Relaxed structures: amorphous SiO2/HfO2 with an oxide layer of 75% Dy and 25% V

Each slab has the added oxide between SiO2 below and HfO2 above. Learned potentials melted, quenched and relaxed it. DFT then relaxed only its middle, for up to 12 steps.

A slab (Dy6Hf24O110Si24V2), relaxed in r2SCAN:
166
Lattice="10.5 0 0 0 10.5 0 0 0 29" pbc="T T F"
O 8.124 0.929 5.001
O 7.974 6.078 5.145
O 9.106 3.44 5.202
O 7.489 8.835 5.218
O 5.513 0.102 5.314
O 0.269 1.223 5.273
Si 9.298 1.867 5.639
Si 7.098 10.354 5.663
O 2.879 0.58 5.814
O 4.642 2.486 5.906
Si 8.251 4.642 5.924
O 5.643 7.14 5.939
Si 7.268 7.373 5.899
O 6.774 4.021 6.124
O 1.047 9.253 6.078
Si 1.318 0.357 6.194
Si 4.408 0.924 6.198
O 4.247 4.987 6.161
O 2.831 7.26 6.257
Si 5.257 3.793 6.593
Si 4.265 6.544 6.581
Si 1.547 7.996 6.984
O 7.22 0.104 7.275
O 9.171 1.807 7.26
O 9.016 5.047 7.313
O 0.276 7.023 7.267
O 8.074 7.434 7.332
O 1.049 0.831 7.731
O 4.71 0.629 7.788
Si 9.333 6.546 7.887
O 5.75 8.758 8.091
O 5.366 3.629 8.205
O 4.401 6.579 8.203
Si 6.03 10.327 8.329
Si 10.263 1.562 8.412
O 2.059 8.61 8.392
O 2.837 3.448 8.765
O 0.217 2.969 9.069
Si 5.073 7.727 9.147
Si 4.316 3.604 9.414
O 9.438 6.59 9.498
O 9.909 0.484 9.597
O 6.35 0.299 9.837
Si 1.628 3.142 9.826
Si 2.443 8.379 9.911
O 4.038 8.643 10.049
O 6.069 7.032 10.182
O 4.724 2.342 10.313
O 2.282 6.832 10.297
O 4.135 4.883 10.414
Si 6.132 1.65 10.732
O 1.937 1.844 10.745
O 7.33 2.685 10.693
O 1.523 9.417 10.709
O 1.545 4.412 10.837
Si 0.002 10.053 10.804
O 9.506 8.8 10.97
Si 2.762 5.506 11.068
Si 9.503 7.169 11.051
O 8.04 6.735 11.681
Si 6.441 7.145 11.78
Dy 7.608 4.396 11.928
O 0.085 6.497 11.974
O 0.207 0.482 12.125
O 5.816 1.241 12.305
Si 1.571 1.367 12.266
O 6.043 8.526 12.41
O 2.883 5.654 12.649
O 5.927 5.791 12.554
O 2.831 0.717 13.082
O 1.288 2.675 13.204
O 9.12 4.43 13.343
Dy 0.724 4.898 13.364
Dy 4.693 9.808 13.432
Si 5.856 2.146 13.722
O 6.954 3.312 13.782
O 4.452 2.928 13.991
Dy 4.461 5.33 14.208
O 4.23 7.642 14.506
O 5.916 0.868 14.687
Hf 2.62 2.244 14.756
O 2.437 4.24 15.002
Hf 8.303 4.68 15.213
O 8.632 6.704 15.248
O 10.38 4.801 15.522
O 3.921 9.872 15.475
O 1.321 1.01 15.624
O 6.173 5.397 15.718
O 2.072 7.108 15.732
V 3.395 8.209 15.927
O 6.976 8.737 16.021
V 8.249 7.751 16.539
Hf 1.455 5.29 16.605
Dy 5.953 10.473 16.665
O 8.078 3.572 16.822
O 3.203 1.817 16.99
Si 1.95 0.61 17.063
O 4.42 7.602 17.238
O 9.479 8.675 17.202
O 2.179 9.47 17.217
O 3.562 5.167 17.292
Hf 5.563 5.717 17.586
O 7.625 6.712 17.825
O 7.462 0.846 17.914
O 0.668 6.454 17.941
O 5.478 3.746 18.217
O 1.363 3.777 18.177
O 0.966 0.887 18.339
O 4.725 10.009 18.364
Hf 3.446 3.494 18.506
Hf 7.489 2.943 18.597
Dy 0.599 8.684 18.75
Hf 4.201 8.199 19.336
O 5.703 6.815 19.435
O 9.199 2.004 19.544
O 7.555 4.668 19.624
O 2.432 7.334 19.559
O 3.036 1.947 19.748
Hf 0.676 2.39 19.712
Hf 8.028 0.253 19.796
Hf 1.098 5.696 19.775
Hf 4.611 0.725 19.937
Hf 7.907 6.527 19.941
O 6.36 1.798 19.986
O 9.821 6.929 19.981
O 2.791 4.492 20.191
O 9.674 9.685 20.17
O 10.329 4.169 20.288
O 6.409 9.572 20.305
O 3.229 9.676 20.344
O 1.147 0.43 21.917
O 4.647 0.437 21.913
O 8.147 0.437 21.916
O 1.151 5.68 21.921
O 4.648 5.688 21.918
O 8.147 5.689 21.921
O 1.149 3.154 22.111
O 4.648 3.162 22.114
O 8.151 3.163 22.109
O 1.148 8.404 22.102
O 4.649 8.411 22.116
O 8.147 8.411 22.114
Hf 2.898 4.276 22.403
Hf 6.399 4.28 22.399
Hf 9.901 4.278 22.402
Hf 2.897 9.524 22.395
Hf 6.397 9.528 22.401
Hf 9.899 9.526 22.396
Hf 1.147 1.687 23.502
Hf 4.647 1.689 23.499
Hf 8.148 1.693 23.498
Hf 1.148 6.941 23.5
Hf 4.647 6.939 23.505
Hf 8.147 6.943 23.505
O 2.896 0.394 23.867
O 6.395 0.399 23.87
O 9.897 0.396 23.869
O 2.896 2.836 23.931
O 6.4 2.84 23.924
O 9.898 2.839 23.928
O 2.901 5.647 23.875
O 6.396 5.649 23.873
O 9.898 5.649 23.874
O 2.893 8.089 23.926
O 6.398 8.091 23.933
O 9.901 8.091 23.925

A slab (Dy6Hf24O110Si24V2), relaxed in r2SCAN:
166
Lattice="10.5 0 0 0 10.5 0 0 0 29" pbc="T T F"
O 7.371 4.934 5.114
O 4.651 5.591 5.086
O 2.756 3.813 5.322
O 6.246 7.569 5.301
O 1.428 1.684 5.361
O 9.384 2.866 5.356
O 9.777 0.232 5.625
Si 6.162 5.963 5.603
O 4.251 1.66 5.788
Si 10.389 1.69 5.93
Si 8.045 3.649 5.942
Si 3.29 5.213 5.905
O 2.093 6.323 5.917
O 6.211 10.37 5.927
Si 2.782 2.344 6.01
O 6.855 2.518 5.966
O 8.3 8.687 6.074
Si 6.706 8.83 6.247
O 0.492 8.458 6.264
Si 5.757 1.38 6.401
Si 9.676 9.382 6.509
Si 1.117 7.121 6.956
O 6.214 5.723 7.209
O 8.59 4.231 7.382
O 3.717 4.89 7.435
O 10.267 6.33 7.441
O 10.495 1.789 7.561
O 2.528 2.356 7.629
O 6.161 8.542 7.744
O 5.701 1.542 8.014
O 9.468 9.701 8.08
O 0.676 4.146 8.246
Si 9.78 4.975 8.208
Si 5.046 5.304 8.24
O 2.06 7.514 8.227
Si 1.121 2.605 8.403
O 5.546 4.009 9.076
O 4.925 6.59 9.192
Si 5.475 8.121 9.152
Si 5.635 2.408 9.39
O 4.037 8.935 9.37
Si 2.446 8.439 9.488
O 9.06 5.247 9.614
O 1.257 9.567 9.565
Si 10.097 9.691 9.577
O 1.133 2.358 9.986
O 9.443 8.325 10.236
O 6.829 1.972 10.332
O 4.264 2.135 10.3
O 6.68 8.226 10.29
O 9.551 0.427 10.4
O 2.349 7.525 10.839
Si 8.114 8.063 11.098
Si 9.071 5.041 11.212
Si 0.975 3.115 11.408
O 0.139 4.514 11.432
Dy 8.245 1.359 11.716
O 8.345 6.514 11.695
Si 3.968 2.615 11.792
O 2.491 3.299 11.948
O 8.093 4.038 11.991
O 4.662 6.442 11.982
V 3.444 7.531 12.222
O 0.16 2.037 12.347
O 3.929 9.24 12.324
O 8.09 9.176 12.335
O 4.979 3.626 12.581
O 3.961 1.411 12.959
Dy 6.475 5.501 13.026
O 6.059 10.346 13.312
Si 4.419 10.359 13.4
O 2.653 7.104 13.609
O 6.426 7.595 13.562
Si 7.05 9.042 13.651
Si 10.235 2.094 13.935
O 8.729 1.494 13.953
O 10.427 6.383 14.124
O 10.336 3.696 14.245
Hf 4.262 3.31 14.551
O 3.83 10.1 14.839
V 9.661 5.179 14.943
O 0.586 1.316 15.05
O 2.562 4.079 14.99
O 5.415 4.809 14.97
O 7.932 5.363 15.011
O 7.671 9.349 15.123
Dy 1.909 6.158 15.421
Dy 8.791 0.758 16.146
O 4.734 2.259 16.111
O 0.04 5.264 16.387
Dy 1.23 3.038 16.518
O 9.51 2.812 16.61
O 6.069 7.208 16.602
Hf 6.533 5.315 16.675
O 2.914 7.572 16.705
O 6.658 0.681 16.776
Dy 2.972 9.873 16.771
Hf 6.746 8.991 17.033
O 6.98 3.265 17.13
Si 5.895 2.037 17.237
O 2.204 1.379 17.499
O 8.673 9.55 17.538
O 2.282 4.835 17.652
O 4.901 9.617 17.797
O 8.173 5.402 17.964
O 4.98 5.064 18.113
Hf 8.864 3.312 18.328
Hf 3.455 6.529 18.324
O 1.528 9.651 18.502
O 8.502 1.442 18.682
O 5.319 2.21 18.744
O 0.404 2.99 18.83
O 1.468 6.707 19.003
O 7.084 8.186 19.015
Hf 1.666 1.245 19.403
Hf 1.426 4.652 19.52
Hf 8.572 10.033 19.489
Hf 8.249 6.547 19.642
O 3.603 8.03 19.658
O 2.842 2.987 19.792
Hf 4.732 3.828 19.776
O 9.688 8.163 19.787
Hf 4.882 9.542 19.775
Hf 1.164 8.402 19.927
O 9.988 5.266 20.105
O 3.29 0.199 20.196
O 10.415 0.206 20.201
O 6.706 5.292 20.231
O 3.325 5.358 20.179
O 6.681 10.426 20.215
O 1.44 1.636 21.823
O 4.934 1.634 21.817
O 8.443 1.637 21.815
O 1.44 6.884 21.82
O 4.937 6.885 21.82
O 8.441 6.888 21.817
O 1.438 4.362 22.013
O 4.935 4.364 22.009
O 8.437 4.365 22.01
O 1.44 9.611 22.011
O 4.936 9.613 22.015
O 8.44 9.617 22.011
Hf 3.187 0.232 22.309
Hf 6.688 0.231 22.302
Hf 10.191 0.233 22.304
Hf 3.186 5.483 22.305
Hf 6.686 5.482 22.303
Hf 10.187 5.482 22.303
Hf 1.437 2.898 23.405
Hf 4.936 2.897 23.398
Hf 8.437 2.896 23.398
Hf 1.438 8.147 23.403
Hf 4.938 8.146 23.404
Hf 8.439 8.149 23.399
O 3.189 1.609 23.777
O 6.689 1.607 23.768
O 10.188 1.608 23.775
O 3.187 4.05 23.831
O 6.685 4.047 23.824
O 10.185 4.049 23.828
O 3.187 6.857 23.775
O 6.689 6.858 23.771
O 10.188 6.859 23.771
O 3.186 9.299 23.835
O 6.688 9.298 23.828
O 10.188 9.3 23.829

A slab (Dy6Hf24O110Si24V2), relaxed in r2SCAN:
166
Lattice="10.5 0 0 0 10.5 0 0 0 30" pbc="T T F"
O 0.847 8.879 5.375
O 0.932 1.259 5.591
O 0.265 6.257 5.702
O 2.784 7.264 5.717
Si 1.23 7.497 6.145
Si 0.783 10.255 6.226
O 1.045 3.868 6.296
O 5.348 8.243 6.327
O 8.918 4.305 6.364
O 4.71 5.647 6.455
Si 10.377 4.962 6.609
Si 4.135 7.156 6.574
Si 1.398 2.364 6.72
O 9.794 10.191 6.823
O 8.168 1.87 6.946
O 2.973 2.084 7.021
O 4.761 0.127 7.112
O 6.418 3.913 7.142
O 2.071 10.156 7.245
Si 7.937 3.423 7.319
O 7.31 9.97 7.327
Si 5.804 9.42 7.396
Si 8.584 0.428 7.57
Si 3.33 0.616 7.651
Si 5.347 4.935 7.771
O 1.03 7.616 7.775
O 0.608 2.029 8.101
O 3.703 7.353 8.133
O 10.328 5.417 8.171
O 4.253 4.157 8.68
O 5.888 6.121 8.793
O 8.192 3.64 8.893
Si 0.256 6.779 8.94
O 5.713 8.797 8.899
O 9.165 0.664 9.091
Si 4.938 7.411 9.19
O 3.46 0.611 9.258
Si 0.002 1.499 9.504
O 9.614 7.772 9.598
Si 4.104 3.593 10.178
O 1.128 6.253 10.213
O 1.104 0.662 10.335
O 5.312 2.5 10.308
O 2.73 2.771 10.438
O 10.133 2.777 10.404
Si 8.687 3.484 10.421
Si 2.642 1.141 10.54
O 4.395 7.372 10.681
O 6.62 0.213 11.079
Si 9.395 8.32 11.113
O 4.184 4.792 11.234
O 7.718 2.516 11.265
O 8.788 4.827 11.315
Si 6.299 1.806 11.363
O 9.254 9.937 11.459
O 7.758 8.15 11.57
Si 1.054 6.407 11.841
O 3.289 0.585 11.92
Si 4.086 6.288 11.861
Si 7.673 9.813 11.884
O 0.027 7.677 12.057
O 2.558 6.584 12.37
O 0.403 5.205 12.73
O 5.672 1.929 12.842
Si 9.294 4.852 12.896
O 5.14 6.488 13.01
V 4.007 1.484 13.318
O 3.116 2.869 13.488
O 7.272 9.845 13.469
O 9.244 3.401 13.633
O 8.437 5.911 13.704
Dy 6.899 7.312 13.716
O 4.205 0.69 14.729
O 8.531 1.252 14.964
Si 7.864 10.298 14.993
Si 8.701 2.88 15.108
O 9.035 9.19 15.128
Dy 1.81 3.346 15.22
O 1.375 1.379 15.628
O 7.283 3.428 15.582
O 6.156 6.977 15.679
O 10.381 6.868 15.958
O 6.616 10.089 16.022
O 9.918 3.363 16.118
O 3.77 3.027 16.3
V 9.913 8.33 16.476
O 1.101 9.076 16.525
O 1.903 4.897 16.832
Dy 6.825 5.158 16.784
Dy 5.064 1.346 16.908
O 8.205 8.04 17.233
Hf 5.947 8.309 17.186
Hf 1.519 0.47 17.284
Dy 1.884 7.051 17.557
O 3.505 10.467 17.564
O 4.014 7.886 17.789
Hf 3.315 3.891 18.036
Hf 10.318 4.046 18.027
O 5.167 4.733 18.081
O 8.6 5.21 18.114
O 10.151 0.192 18.155
O 1.518 2.656 18.259
O 10.35 8.019 18.281
O 6.481 6.778 18.378
O 6.808 1.83 18.458
O 4.171 2.249 18.871
O 0.555 5.722 18.855
O 5.804 9.508 18.857
Hf 8.57 7.081 19.061
Hf 8.567 0.969 19.235
O 9.554 2.714 19.285
Hf 3.655 9.338 19.412
O 3.167 5.526 19.491
O 1.895 0.001 19.563
O 8.505 9.262 19.618
O 2.019 7.993 19.713
Hf 5.228 5.928 19.823
Hf 0.232 9.245 19.886
Hf 5.653 2.061 20.172
Dy 1.201 2.036 20.412
Hf 1.425 5.976 20.62
O 7.204 7.21 20.581
O 4.57 0.356 20.743
O 7.171 0.706 20.717
O 5.284 4.051 20.733
O 4.662 7.791 20.666
Hf 6.7 9.168 20.666
O 10.051 0.541 20.784
O 10.148 7.386 20.759
O 0.886 4.116 20.867
O 3.082 2.288 22.389
O 8.329 2.286 22.386
O 3.077 5.78 22.391
O 8.327 5.78 22.393
O 3.081 9.279 22.392
O 8.329 9.277 22.391
O 0.355 2.283 22.586
O 5.606 2.281 22.581
O 0.352 5.782 22.595
O 5.604 5.78 22.588
O 0.355 9.279 22.589
O 5.605 9.28 22.586
Hf 4.493 0.531 22.875
Hf 9.743 0.531 22.873
Hf 4.489 4.03 22.874
Hf 9.74 4.031 22.878
Hf 4.49 7.529 22.875
Hf 9.74 7.531 22.881
Hf 1.827 2.282 23.973
Hf 7.077 2.282 23.97
Hf 1.826 5.78 23.978
Hf 7.075 5.779 23.976
Hf 1.826 9.279 23.976
Hf 7.075 9.279 23.974
O 3.12 0.533 24.345
O 8.369 0.533 24.34
O 3.118 4.03 24.348
O 8.369 4.03 24.35
O 3.117 7.53 24.346
O 0.68 0.532 24.399
O 5.93 0.533 24.399
O 0.677 4.029 24.405
O 5.927 4.03 24.399
O 0.677 7.533 24.409
O 5.927 7.531 24.402
O 8.367 7.531 24.351
